Relaxed structures from a DFT study of CCHCCHO adsorbed on Ru(10-15)

They can include metastable forms and reference structures, such as a clean host or a free molecule. Learned potentials proposed many of the starting structures, and made any amorphous part.

A slab (C4H2ORu80), relaxed in rev-vdW-DF2 with the first 40 atoms held:
87
Lattice="12.5651 0 0 -1.1695 10.7792 0 0 0 22.5" pbc="T T F"
Ru 6.883 0.747 6
Ru 6.591 3.442 6
Ru 6.299 6.136 6
Ru 6.006 8.831 6
Ru 0.308 0.034 6.134
Ru 0.016 2.728 6.134
Ru -0.276 5.423 6.134
Ru -0.569 8.118 6.134
Ru 4.544 1.856 6.804
Ru 4.252 4.551 6.804
Ru 3.96 7.246 6.804
Ru 3.667 9.941 6.804
Ru 10.535 1.143 6.937
Ru 10.242 3.838 6.937
Ru 9.95 6.533 6.937
Ru 9.657 9.227 6.937
Ru 2.498 0.271 7.607
Ru 2.205 2.966 7.607
Ru 1.913 5.661 7.607
Ru 1.621 8.355 7.607
Ru 8.196 2.252 7.741
Ru 7.903 4.947 7.741
Ru 7.611 7.642 7.741
Ru 7.318 10.337 7.741
Ru 0.159 1.381 8.411
Ru -0.134 4.075 8.411
Ru -0.426 6.77 8.411
Ru -0.718 9.465 8.411
Ru 6.149 0.667 8.544
Ru 5.857 3.362 8.544
Ru 5.564 6.057 8.544
Ru 5.272 8.752 8.544
Ru 10.385 2.49 9.214
Ru 10.092 5.185 9.214
Ru 9.8 7.88 9.214
Ru 9.508 10.574 9.214
Ru 3.81 1.777 9.348
Ru 3.518 4.471 9.348
Ru 3.225 7.166 9.348
Ru 2.933 9.861 9.348
Ru 8.344 0.902 10.009
Ru 8.062 3.598 9.993
Ru 7.754 6.295 10.017
Ru 7.468 8.981 10.006
Ru 1.768 0.192 10.128
Ru 1.471 2.888 10.128
Ru 1.177 5.587 10.113
Ru 0.887 8.298 10.081
Ru 6.011 2.016 10.794
Ru 5.719 4.689 10.799
Ru 5.396 7.404 10.82
Ru 5.126 10.087 10.797
Ru 11.969 1.296 10.93
Ru 11.683 3.988 10.948
Ru 11.383 6.703 10.923
Ru 11.084 9.396 10.924
Ru 3.933 0.421 11.645
Ru 3.622 3.093 11.637
Ru 3.349 5.811 11.638
Ru 9.311 5.1 11.737
Ru 9.042 7.799 11.731
Ru 3.027 8.502 11.653
Ru 8.743 10.476 11.739
Ru 9.63 2.403 11.755
Ru 1.56 1.522 12.335
Ru 0.952 6.945 12.327
Ru 0.674 9.607 12.33
Ru 1.305 4.244 12.393
Ru 7.544 0.806 12.476
Ru 7.361 3.464 12.457
Ru 6.958 6.201 12.486
Ru 6.7 8.908 12.472
Ru 11.861 2.604 13.085
Ru 11.506 5.324 13.111
Ru 11.262 8.056 13.129
Ru 11.007 10.743 13.079
Ru 5.328 1.956 13.219
Ru 4.446 9.987 13.227
Ru 5.051 4.579 13.252
Ru 4.668 7.3 13.28
C 3.403 5.56 13.684
C 1.024 6.023 14.148
C 2.194 5.214 14.375
O 11.424 6.866 14.827
C -0.132 5.994 14.99
H 2.247 4.539 15.243
H -0.18 5.402 15.916

A slab (C4H2ORu80), relaxed in rev-vdW-DF2 with the first 40 atoms held:
87
Lattice="12.5651 0 0 -1.1695 10.7792 0 0 0 22.5" pbc="T T F"
Ru 6.883 0.747 6
Ru 6.591 3.442 6
Ru 6.299 6.136 6
Ru 6.006 8.831 6
Ru 0.308 0.034 6.134
Ru 0.016 2.728 6.134
Ru -0.276 5.423 6.134
Ru -0.569 8.118 6.134
Ru 4.544 1.856 6.804
Ru 4.252 4.551 6.804
Ru 3.96 7.246 6.804
Ru 3.667 9.941 6.804
Ru 10.535 1.143 6.937
Ru 10.242 3.838 6.937
Ru 9.95 6.533 6.937
Ru 9.657 9.227 6.937
Ru 2.498 0.271 7.607
Ru 2.205 2.966 7.607
Ru 1.913 5.661 7.607
Ru 1.621 8.355 7.607
Ru 8.196 2.252 7.741
Ru 7.903 4.947 7.741
Ru 7.611 7.642 7.741
Ru 7.318 10.337 7.741
Ru 0.159 1.381 8.411
Ru -0.134 4.075 8.411
Ru -0.426 6.77 8.411
Ru -0.718 9.465 8.411
Ru 6.149 0.667 8.544
Ru 5.857 3.362 8.544
Ru 5.564 6.057 8.544
Ru 5.272 8.752 8.544
Ru 10.385 2.49 9.214
Ru 10.092 5.185 9.214
Ru 9.8 7.88 9.214
Ru 9.508 10.574 9.214
Ru 3.81 1.777 9.348
Ru 3.518 4.471 9.348
Ru 3.225 7.166 9.348
Ru 2.933 9.861 9.348
Ru 8.348 0.903 10.005
Ru 8.061 3.598 9.999
Ru 7.76 6.297 10.008
Ru 7.472 8.987 10.005
Ru 1.77 0.185 10.127
Ru 1.472 2.875 10.116
Ru 1.177 5.588 10.114
Ru 0.89 8.287 10.084
Ru 6.009 2.015 10.796
Ru 5.716 4.696 10.81
Ru 5.403 7.397 10.806
Ru 5.12 10.092 10.793
Ru 11.967 1.293 10.929
Ru 11.671 3.984 10.938
Ru 11.39 6.7 10.932
Ru 11.086 9.391 10.923
Ru 3.927 0.423 11.642
Ru 3.627 3.088 11.644
Ru 9.315 5.101 11.735
Ru 3.354 5.821 11.67
Ru 9.047 7.804 11.73
Ru 3.043 8.494 11.658
Ru 8.756 10.483 11.733
Ru 9.632 2.402 11.754
Ru 1.557 1.505 12.329
Ru 0.683 9.585 12.327
Ru 1.302 4.197 12.374
Ru 0.963 6.931 12.356
Ru 7.547 0.811 12.47
Ru 7.328 3.476 12.463
Ru 6.982 6.205 12.473
Ru 6.671 8.892 12.469
Ru 11.861 2.595 13.084
Ru 11.511 5.316 13.113
Ru 11.268 8.055 13.135
Ru 11.013 10.738 13.081
Ru 5.34 1.925 13.227
Ru 4.443 10.02 13.226
Ru 5.045 4.601 13.261
Ru 4.769 7.36 13.259
C 3.134 4.997 13.525
C 0.965 5.963 14.172
C 2.011 4.981 14.385
O 11.419 6.931 14.861
C -0.174 6.026 15.029
H 2.004 4.329 15.271
H -0.249 5.437 15.956

A slab (C4H2ORu80), relaxed in rev-vdW-DF2 with the first 40 atoms held:
87
Lattice="12.5651 0 0 -1.1695 10.7792 0 0 0 22.5" pbc="T T F"
Ru 6.883 0.747 6
Ru 6.591 3.442 6
Ru 6.299 6.136 6
Ru 6.006 8.831 6
Ru 0.308 0.034 6.134
Ru 0.016 2.728 6.134
Ru -0.276 5.423 6.134
Ru -0.569 8.118 6.134
Ru 4.544 1.856 6.804
Ru 4.252 4.551 6.804
Ru 3.96 7.246 6.804
Ru 3.667 9.941 6.804
Ru 10.535 1.143 6.937
Ru 10.242 3.838 6.937
Ru 9.95 6.533 6.937
Ru 9.657 9.227 6.937
Ru 2.498 0.271 7.607
Ru 2.205 2.966 7.607
Ru 1.913 5.661 7.607
Ru 1.621 8.355 7.607
Ru 8.196 2.252 7.741
Ru 7.903 4.947 7.741
Ru 7.611 7.642 7.741
Ru 7.318 10.337 7.741
Ru 0.159 1.381 8.411
Ru -0.134 4.075 8.411
Ru -0.426 6.77 8.411
Ru -0.718 9.465 8.411
Ru 6.149 0.667 8.544
Ru 5.857 3.362 8.544
Ru 5.564 6.057 8.544
Ru 5.272 8.752 8.544
Ru 10.385 2.49 9.214
Ru 10.092 5.185 9.214
Ru 9.8 7.88 9.214
Ru 9.508 10.574 9.214
Ru 3.81 1.777 9.348
Ru 3.518 4.471 9.348
Ru 3.225 7.166 9.348
Ru 2.933 9.861 9.348
Ru 8.353 0.897 10.013
Ru 8.037 3.612 10.014
Ru 7.761 6.287 10.011
Ru 7.47 8.988 10.012
Ru 1.77 0.187 10.112
Ru 1.477 2.887 10.116
Ru 1.189 5.585 10.117
Ru 0.895 8.278 10.109
Ru 5.99 2.022 10.783
Ru 5.679 4.735 10.762
Ru 5.427 7.411 10.797
Ru 5.125 10.09 10.796
Ru 11.975 1.292 10.938
Ru 11.695 3.985 10.916
Ru 11.403 6.678 10.943
Ru 11.089 9.372 10.938
Ru 3.928 0.417 11.623
Ru 3.625 3.129 11.643
Ru 3.344 5.808 11.662
Ru 9.045 7.79 11.74
Ru 3.065 8.525 11.66
Ru 8.766 10.467 11.732
Ru 9.635 2.395 11.764
Ru 9.342 5.095 11.818
Ru 1.594 1.527 12.318
Ru 1.289 4.229 12.329
Ru 1.058 6.965 12.317
Ru 0.683 9.615 12.327
Ru 7.576 0.821 12.498
Ru 7.205 3.497 12.498
Ru 6.96 6.202 12.47
Ru 6.687 8.891 12.47
Ru 11.933 2.635 13.098
Ru 11.611 5.338 13.11
Ru 11.333 8.023 13.083
Ru 11.035 10.733 13.083
Ru 5.252 1.896 13.243
Ru 5.01 4.65 13.224
Ru 4.741 7.316 13.224
Ru 4.413 9.996 13.252
C 10.123 4.008 13.409
C 8.217 2.505 13.975
C 9.606 2.908 14.14
C 7.604 1.459 14.729
O 6.273 1.413 14.93
H 10.182 2.467 14.978
H 8.192 0.84 15.425

A slab (C4H2ORu80), relaxed in rev-vdW-DF2 with the first 40 atoms held:
87
Lattice="12.5651 0 0 -1.1695 10.7792 0 0 0 22.5" pbc="T T F"
Ru 6.883 0.747 6
Ru 6.591 3.442 6
Ru 6.299 6.136 6
Ru 6.006 8.831 6
Ru 0.308 0.034 6.134
Ru 0.016 2.728 6.134
Ru -0.276 5.423 6.134
Ru -0.569 8.118 6.134
Ru 4.544 1.856 6.804
Ru 4.252 4.551 6.804
Ru 3.96 7.246 6.804
Ru 3.667 9.941 6.804
Ru 10.535 1.143 6.937
Ru 10.242 3.838 6.937
Ru 9.95 6.533 6.937
Ru 9.657 9.227 6.937
Ru 2.498 0.271 7.607
Ru 2.205 2.966 7.607
Ru 1.913 5.661 7.607
Ru 1.621 8.355 7.607
Ru 8.196 2.252 7.741
Ru 7.903 4.947 7.741
Ru 7.611 7.642 7.741
Ru 7.318 10.337 7.741
Ru 0.159 1.381 8.411
Ru -0.134 4.075 8.411
Ru -0.426 6.77 8.411
Ru -0.718 9.465 8.411
Ru 6.149 0.667 8.544
Ru 5.857 3.362 8.544
Ru 5.564 6.057 8.544
Ru 5.272 8.752 8.544
Ru 10.385 2.49 9.214
Ru 10.092 5.185 9.214
Ru 9.8 7.88 9.214
Ru 9.508 10.574 9.214
Ru 3.81 1.777 9.348
Ru 3.518 4.471 9.348
Ru 3.225 7.166 9.348
Ru 2.933 9.861 9.348
Ru 8.338 0.905 10.017
Ru 8.053 3.591 10.005
Ru 7.759 6.292 10.009
Ru 7.478 8.987 9.993
Ru 1.762 0.197 10.114
Ru 1.472 2.909 10.081
Ru 1.184 5.582 10.128
Ru 0.886 8.278 10.129
Ru 5.982 2.015 10.82
Ru 5.71 4.697 10.797
Ru 5.426 7.406 10.794
Ru 5.134 10.079 10.798
Ru 11.968 1.314 10.923
Ru 11.668 4.006 10.924
Ru 11.385 6.686 10.93
Ru 11.099 9.378 10.949
Ru 3.934 0.422 11.638
Ru 3.348 5.81 11.645
Ru 3.038 8.483 11.637
Ru 9.627 2.409 11.731
Ru 3.612 3.113 11.653
Ru 9.328 5.087 11.739
Ru 8.726 10.49 11.737
Ru 9.046 7.793 11.755
Ru 1.538 1.555 12.326
Ru 1.259 4.218 12.33
Ru 0.975 6.912 12.335
Ru 0.721 9.634 12.394
Ru 7.543 0.812 12.486
Ru 7.285 3.519 12.472
Ru 6.96 6.196 12.476
Ru 6.776 8.854 12.457
Ru 11.847 2.666 13.129
Ru 11.592 5.354 13.079
Ru 11.276 7.994 13.085
Ru 10.922 10.715 13.111
Ru 5.031 4.597 13.227
Ru 4.744 7.346 13.22
Ru 5.254 1.911 13.28
Ru 4.468 9.969 13.251
C 3.993 0.178 13.686
C 1.613 0.636 14.148
C 1.615 10.61 14.377
O 12.011 1.474 14.828
C 0.457 0.604 14.99
H 1.67 9.936 15.247
H 0.409 0.009 15.914
